Relaxed structures from a DFT study of gaseous GeClBr2; name: dibromochlorogermyl radical

They can include metastable forms and fragments. An ion may have rearranged or come apart. Learned potentials proposed many of the starting structures.

The neutral form of GeClBr2 (2 Br, 1 Cl and 1 Ge atoms, doublet), relaxed in ωB97X-D3(BJ):
4
pbc="F F F"
Ge -0.19 -0.551 -0.026
Cl -1.558 0.549 1.201
Br -0.142 0.419 -2.102
Br 1.891 -0.417 0.926

The cation of GeClBr2 (2 Br, 1 Cl and 1 Ge atoms, charge +1, singlet), relaxed in ωB97X-D3(BJ):
4
pbc="F F F"
Ge -0.012 0.006 0.013
Cl -1.5 0.711 1.23
Br -0.296 0.086 -2.15
Br 1.808 -0.804 0.907

The anion of GeClBr2 (2 Br, 1 Cl and 1 Ge atoms, charge -1, singlet), relaxed in ωB97X-D3(BJ):
4
pbc="F F F"
Ge -0.413 -0.792 -0.075
Cl -1.395 0.8 1.226
Br -0.027 0.62 -2.04
Br 1.835 -0.629 0.889
